Relaxed structures: amorphous Co65Nb20Fe15

A learned potential made each cell by melting and quenching, and DFT then relaxed it at 0 K.

A cell of the glass, with its volume free (Co64Fe15Nb20), relaxed in r2SCAN:
99
Lattice="10.7281 0 0 0 10.7281 0 0 0 10.7281" pbc="T T T"
Co 8.513 7.392 0.041
Co 2.417 3.79 0.082
Nb 7.677 4.829 0.107
Co 0.078 3.056 0.151
Nb 4.629 5.224 0.182
Nb 0.019 5.686 0.406
Co 4.507 0.771 0.501
Nb 8.695 10.051 0.769
Fe 1.729 7.888 0.919
Nb 5.757 9.368 1.02
Co 1.924 1.419 1.101
Co 0.693 10.087 1.538
Co 2.527 5.753 1.581
Co 6.285 6.762 1.57
Co 9.823 1.288 1.651
Nb 6.92 1.763 1.796
Fe 10.143 7.946 1.757
Co 3.157 9.708 1.797
Nb 4.021 2.736 1.901
Co 6.56 4.272 2.249
Co 8.691 5.975 2.165
Fe 1.529 3.752 2.288
Nb 9.501 3.705 2.414
Co 7.921 8.244 2.517
Nb 4.02 7.436 2.607
Co 4.89 0.268 2.894
Co 0.409 6.007 2.892
Co 7.303 10.411 3.092
Co 4.673 5.021 3.213
Co 9.698 9.929 3.178
Co 0.517 1.886 3.256
Co 2.208 0.335 3.384
Co 8.669 1.379 3.745
Nb 1.278 8.55 3.651
Co 5.918 8.608 3.693
Co 2.522 5.871 4.009
Fe 5.526 2.416 4.077
Nb 7.093 6.275 4.125
Co 9.588 7.54 4.11
Fe 7.651 3.5 4.334
Co 3.222 3.559 4.41
Co 3.858 9.443 4.445
Co 0.91 4.17 4.516
Co 9.389 5.182 4.573
Co 3.766 1.172 4.863
Co 6.022 0.126 5.03
Co 4.731 6.82 5.006
Nb 10.511 0.272 5.211
Co 1.644 1.942 5.261
Co 9.957 2.89 5.292
Co 0.602 6.366 5.331
Nb 7.998 9.106 5.34
Co 5.566 4.365 5.39
Co 1.998 10.081 5.64
Fe 2.721 7.6 5.827
Co 8.186 1.516 6.033
Fe 5.272 8.748 6.217
Co 3.528 5.16 6.275
Co 8.833 6.772 6.317
Co 6.056 2.257 6.453
Co 7.979 4.167 6.606
Co 6.306 6.193 6.636
Co 3.822 2.813 6.673
Nb 0.242 8.389 6.674
Fe 4.395 0.218 6.831
Co 1.576 3.605 6.851
Co 10.266 4.865 6.85
Co 9.28 10.264 7.003
Fe 2.148 1 7.322
Co 1.71 6.039 7.456
Co 2.97 9.26 7.582
Nb 6.843 10.706 7.63
Co 6.866 8.034 7.731
Nb 10.132 2.072 7.776
Nb 4.217 6.985 8.142
Nb 5.838 4.379 8.245
Co 0.608 10.309 8.325
Co 7.441 2.363 8.447
Fe 8.117 6.046 8.428
Co 3.275 4.261 8.607
Fe 8.998 8.501 8.582
Co 10.412 6.548 8.729
Nb 4.538 1.721 8.926
Fe 0.801 4.336 8.949
Co 1.688 7.986 8.939
Co 9.185 4.073 9.001
Co 4.925 9.537 9.064
Co 8.938 0.216 9.177
Fe 1.83 2.069 9.349
Co 7.16 9.26 9.722
Co 2.326 6.046 9.891
Fe 6.257 7.104 9.866
Nb 2.61 10.172 10.112
Co 6.653 0.744 10.164
Co 10.674 8.792 10.209
Co 0.114 0.695 10.347
Fe 8.643 2.17 10.499
Co 5.821 3.069 10.653
Co 3.948 7.736 10.724

A cell of the glass, with its volume free (Co66Fe15Nb20), relaxed in r2SCAN:
101
Lattice="10.784 0 0 0 10.784 0 0 0 10.784" pbc="T T T"
Co 2.152 9.68 0.144
Co 2.721 4.073 0.189
Co 3.092 7.2 0.24
Co 0.489 3.247 0.277
Nb 4.75 9.519 0.342
Fe 0.945 5.784 0.487
Co 5.028 2.765 0.591
Co 9.665 6.912 0.555
Nb 2.832 1.317 0.742
Co 5.445 7.305 1.326
Nb 8.47 0.306 1.51
Co 5.646 0.652 1.453
Nb 9.076 4.503 1.505
Co 0.996 8.135 1.576
Co 7.268 2.586 1.727
Co 0.465 10.626 1.845
Nb 6.103 4.903 1.917
Co 9.287 8.786 2.007
Fe 10.248 2.148 2.077
Co 7.762 6.873 2.111
Co 3.323 8.475 2.229
Co 3.734 3.581 2.353
Co 1.088 4.324 2.354
Nb 3.182 5.983 2.422
Co 6.973 9.136 2.552
Co 1.699 2.121 2.76
Co 4.07 1.401 3.117
Nb 10.194 6.516 3.081
Fe 4.854 9.879 3.154
Co 2.341 10.392 3.238
Co 6.594 0.662 3.561
Co 8.495 2.159 3.725
Co 5.807 2.911 3.664
Fe 10.685 9.172 3.769
Nb 5.739 7.272 3.851
Co 1.836 7.961 3.918
Co 8.573 10.326 4.006
Fe 0.019 0.762 4.111
Nb 7.864 4.736 4.138
Co 1.265 5.719 4.247
Co 4.914 4.958 4.377
Co 8.449 7.833 4.403
Nb 10.766 3.452 4.539
Co 2.735 3.925 4.481
Co 2.332 1.615 4.912
Co 3.789 8.746 4.958
Co 4.405 0.318 5.191
Fe 3.207 6.455 5.229
Fe 6.725 1.787 5.59
Co 9.802 5.557 5.624
Co 0.256 7.537 5.601
Co 9.074 1.068 5.804
Co 4.443 2.618 5.783
Nb 6.625 9.518 5.756
Nb 1.534 10.022 5.82
Co 7.024 6.436 5.936
Co 9.606 9.623 5.996
Co 8.648 3.25 6.146
Co 6.288 4.246 6.133
Co 1.478 5.345 6.452
Fe 0.438 1.589 6.554
Co 4.036 4.8 6.666
Co 8.915 7.473 6.744
Fe 2.27 3.281 6.84
Nb 4.95 7.318 6.921
Co 2.973 1.069 7.143
Fe 2.155 7.842 7.102
Fe 3.96 9.746 7.116
Co 5.37 0.9 7.414
Fe 10.584 3.815 7.387
Co 7.668 0.478 7.53
Co 10.755 8.635 7.798
Co 6.729 2.81 7.865
Nb 8.255 5.064 7.878
Co 0.097 6.266 7.927
Co 10.203 0.169 8.04
Co 7.062 7.416 8.236
Co 8.426 9.257 8.236
Co 9.097 2.316 8.449
Co 5.794 5.245 8.414
Co 5.853 9.519 8.619
Co 1.644 10.096 8.608
Nb 3.076 5.877 8.719
Nb 4.281 3.076 8.883
Nb 1.437 1.915 9.015
Co 3.413 8.537 9.038
Co 1.27 4.404 9.059
Fe 3.813 0.279 9.244
Co 9.235 7.175 9.183
Co 1.154 7.551 9.641
Fe 5.282 7.266 9.722
Co 8.636 0.211 9.803
Nb 6.47 1.101 9.916
Co 9.742 4.746 9.853
Fe 6.986 3.773 10.115
Nb 10.326 9.29 10.4
Co 7.356 6.083 10.498
Co 10.754 0.918 10.619
Co 8.958 2.491 10.728
Co 4.763 5.177 10.691
Nb 7.467 8.719 10.734

A cell of the glass, with its volume free (Co64Fe15Nb20), relaxed in r2SCAN:
99
Lattice="10.7156 0 0 0 10.7156 0 0 0 10.7156" pbc="T T T"
Co 9.737 9.811 0.077
Co 1.355 3.407 0.175
Co 4.179 6.97 0.159
Co 8.36 7.537 0.154
Co 6.009 0.137 0.376
Nb 5.302 4.713 0.35
Fe 4.132 9.36 0.696
Co 7.963 5.205 0.84
Nb 10.586 5.654 0.868
Co 2.619 5.556 1.042
Co 1.91 8.007 1.014
Co 6.313 2.626 1.291
Co 3.615 3.251 1.331
Fe 7.813 9.565 1.39
Co 0.908 10.288 1.402
Nb 6.23 7.312 1.554
Co 10.331 8.096 1.643
Co 4.541 1.164 1.841
Co 1.833 1.667 1.809
Co 9.601 0.827 1.874
Co 10.614 2.842 2.026
Co 8.354 3.153 1.976
Co 3.001 10.323 2.512
Fe 1.713 4.129 2.586
Co 4.479 5.461 2.629
Co 5.537 9.604 2.638
Fe 8.568 6.865 2.663
Fe 6.866 4.918 2.867
Fe 1.229 6.484 2.929
Nb 3.624 7.761 3.011
Nb 7.135 0.975 3.086
Co 9.56 9.708 3.097
Co 1.221 8.854 3.328
Co 5.223 3.112 3.362
Co 9.687 4.696 3.383
Co 3.132 2.105 3.708
Co 7.518 8.862 3.776
Nb 0.938 0.566 3.931
Fe 9.455 1.937 4.024
Co 6.141 6.972 4.051
Co 4.79 0.578 4.185
Co 7.618 3.294 4.444
Co 0.868 3.024 4.458
Nb 3.15 4.64 4.627
Nb 10.123 7.643 4.646
Co 2.999 9.942 4.867
Co 5.77 4.821 5.038
Fe 0.62 5.355 4.989
Co 8.104 5.633 4.976
Co 2.139 7.447 5.035
Co 5.146 8.891 4.976
Co 9.265 10.252 5.314
Fe 6.746 10.529 5.49
Co 9.636 3.67 5.693
Nb 5.585 2.399 5.816
Co 4.48 6.715 5.838
Fe 7.717 7.896 5.897
Co 0.818 9.646 5.868
Fe 2.698 2.233 6.049
Co 8.336 1.569 6.136
Fe 0.194 1.504 6.301
Co 4.573 0.136 6.561
Co 3.307 8.564 6.721
Co 1.15 3.873 6.865
Co 7.56 3.927 6.918
Co 4.018 4.484 6.862
Nb 9.643 5.838 7.033
Co 6.546 6.021 7.001
Co 9.843 8.414 7.003
Nb 2.022 6.203 7.217
Co 7.955 9.904 7.31
Nb 5.68 8.738 7.506
Nb 2.326 0.099 7.652
Co 1.277 8.504 7.861
Co 4.05 2.076 8.02
Nb 6.812 1.403 8.235
Nb 9.58 2.933 8.256
Nb 10.067 10.711 8.3
Co 5.672 4.035 8.357
Fe 8.001 7.651 8.384
Fe 4.401 6.462 8.467
Co 1.386 2.26 8.583
Co 4.819 10.593 9.041
Co 0.533 4.844 9.113
Co 3.374 8.701 9.199
Nb 3.076 4.101 9.271
Co 8.869 5.467 9.35
Nb 10.43 7.61 9.446
Fe 6.572 6.191 9.547
Co 7.696 9.765 9.559
Co 2.056 6.734 9.691
Co 7.413 3.62 9.794
Co 5.877 8.455 9.987
Co 1.355 9.589 9.969
Co 5.158 2.236 10.086
Nb 2.932 1.027 10.419
Co 0.197 1.323 10.481
Nb 8.241 1.341 10.634
Co 9.688 3.548 10.658

A cell of the glass, with its volume free (Co66Fe15Nb20), relaxed in r2SCAN:
101
Lattice="10.786 0 0 0 10.786 0 0 0 10.786" pbc="T T T"
Nb 2.343 0.823 0.021
Nb 6.843 6.614 0.152
Fe 4.303 6.796 0.209
Co 7.255 4.163 0.284
Co 0.093 4.592 0.361
Co 2.468 5.216 0.364
Co 3.272 9.082 0.64
Co 3.615 2.792 0.864
Fe 1.075 7.48 1.083
Co 0.155 0.76 1.203
Nb 9.126 2.738 1.335
Co 1.14 2.991 1.612
Co 5.048 4.889 1.611
Nb 9.457 6.2 1.579
Co 10.065 9.179 1.593
Nb 6.025 2.359 1.678
Nb 5.48 8.92 1.841
Co 4.091 0.374 1.9
Co 7.91 8.198 1.917
Fe 1.561 9.878 2.038
Nb 7.856 0.047 2.116
Co 1.039 5.534 2.521
Fe 2.972 4.221 2.554
Co 7.35 4.589 2.627
Nb 3.286 6.906 2.586
Co 6.082 6.742 2.776
Co 2.134 1.235 2.966
Co 4.123 2.377 3.333
Co 9.891 4.165 3.284
Co 1.021 8.039 3.4
Co 3.4 9.444 3.428
Nb 10.393 1.046 3.47
Co 5.717 0.232 3.57
Co 7.992 2.406 3.608
Co 8.247 6.646 3.708
Nb 9.367 9.001 3.983
Nb 5.06 4.696 4.117
Nb 1.31 3.425 4.293
Co 6.739 8.78 4.286
Co 1.358 10.136 4.529
Co 4.505 7.333 4.615
Co 8.081 0.367 4.678
Co 6.002 2.312 4.744
Nb 10.614 6.327 4.653
Co 2.47 5.589 4.794
Fe 3.697 0.845 5.096
Nb 8.137 4.497 5.163
Co 6.46 6.342 5.274
Fe 9.763 2.537 5.478
Co 2.357 7.948 5.453
Co 4.303 9.446 5.507
Co 1.51 1.491 5.75
Co 3.727 3.165 5.692
Co 8.422 7.439 5.919
Co 6.163 10.77 5.901
Co 0.097 8.481 5.987
Co 0.033 4.594 6.222
Nb 10.285 0.129 6.261
Fe 7.661 1.973 6.46
Co 6.009 4.162 6.527
Co 8.173 9.6 6.538
Fe 4.084 5.799 6.554
Co 2.275 10.064 6.732
Nb 5.969 8.165 6.873
Co 2.122 4.028 7.031
Fe 5.258 1.833 7.054
Co 1.564 6.406 7.105
Co 8.952 3.981 7.498
Co 7.38 5.865 7.523
Fe 0.338 2.523 7.647
Co 3.53 8.014 7.582
Nb 9.845 6.663 7.657
Co 4.53 10.469 7.661
Fe 2.797 1.553 7.79
Co 4.264 3.765 8.021
Co 1.082 8.585 8.114
Co 9.071 1.414 8.217
Co 9.625 9.351 8.38
Co 0.772 0.284 8.53
Nb 6.876 10.753 8.502
Co 5.382 6.191 8.64
Nb 6.839 3.289 8.778
Fe 0.504 4.634 8.812
Co 2.97 5.618 8.834
Fe 7.628 7.937 8.752
Co 2.964 9.949 9.118
Fe 4.666 1.852 9.543
Co 2.408 3.305 9.568
Co 5.163 8.562 9.55
Co 9.215 3.256 9.71
Co 8.878 5.554 9.695
Co 2.605 7.685 9.733
Co 0.469 6.737 9.775
Co 0.383 2.223 10.045
Fe 4.783 4.378 10.226
Nb 9.448 0.145 10.329
Co 9.386 7.987 10.417
Co 0.821 9.363 10.36
Co 7.353 1.468 10.524
Co 7.389 9.429 10.682
Co 5.24 10.707 10.702
